Relaxed structures: Pn-3m SiC2N4(111) on P-3m1 HfS2(0001)

1 cell of SiC2N4(111) on 7 of HfS2(0001), with [01-1] along [5-4-10]; the film is strained by +2.3% and +2.3% in the plane and −3.6% along its normal. The learned potential PET-MAD placed the film on the substrate, for up to three pairs of terminations. DFT then relaxed up to 6 Å on each side of the interface, with the rest of the substrate held and the rest of the film rigid, and the same atoms of each slab alone.

The strained slab of Pn-3m SiC2N4(111) alone (20 C, 40 N and 10 Si atoms), relaxed in r2SCAN+rVV10:
70
Lattice="-1.8149 9.4306 0 -7.2596 -6.287 0 0 0 28.8" pbc="T T F"
N -6.218 -0.076 6.54
C -6.417 -1.243 6.677
N -4.136 1.865 6.673
N -6.653 -2.435 6.764
N -3.327 -1.212 6.801
C -2.974 2.09 6.783
N -1.801 2.417 6.839
Si -7.451 -3.829 6.975
N -6.619 -5.207 7.093
N -6.723 2.536 7.093
C -7.552 3.382 7.107
C -2.649 -2.092 7.21
Si -5.586 1.286 7.333
N -3.723 6.374 7.649
N -5.426 0.976 8.946
Si -3.633 6.278 9.304
N -2.642 4.971 9.836
N -5.19 6.036 10.005
N -2.983 7.715 10.002
C -4.531 -3.694 10.147
C -5.447 1.012 10.15
C -1.812 4.157 10.144
C -0.894 -0.553 10.155
N -5.661 -4.042 10.416
N -0.629 0.594 10.428
N -0.949 3.357 10.421
Si -7.254 -4.221 10.963
N -5.447 1.015 11.352
N -7.255 -4.23 12.64
Si -5.438 1.019 13.029
N -4.478 -0.273 13.559
N -7.034 0.835 13.568
N -4.784 2.49 13.57
C -7.262 -4.227 13.843
C -3.626 -1.083 13.837
C -8.161 0.498 13.841
C -4.524 3.639 13.849
N -2.763 -1.882 14.115
N -4.259 4.785 14.121
N -2.031 6.436 14.11
Si -3.624 6.258 14.657
N -7.261 -4.224 15.045
N -3.625 6.248 16.334
Si -7.253 -4.221 16.723
N -6.599 -2.75 17.264
N -1.589 1.883 17.262
N -8.108 3.918 17.253
C -6.339 -1.6 17.543
C -2.716 1.546 17.535
C -7.256 3.109 17.531
C -3.632 6.252 17.537
N -3.858 1.205 17.694
N -6.084 -0.447 17.782
N -6.415 2.288 17.786
Si -5.421 1.024 18.372
N -3.626 6.245 18.743
N -5.205 1.049 20.005
Si -4.01 6.372 20.347
N -6.122 -4.225 20.659
C -4.952 -3.843 20.655
Si -0.479 2.228 20.661
N -5.628 5.917 20.694
C -1.631 -0.316 20.792
N -1.413 0.892 20.775
N -1.949 -1.452 20.886
N -1.166 3.691 20.859
C -2.092 4.483 20.992
C -5.719 0.935 21.157
N -2.93 5.311 21.18
N -6.144 0.864 22.274
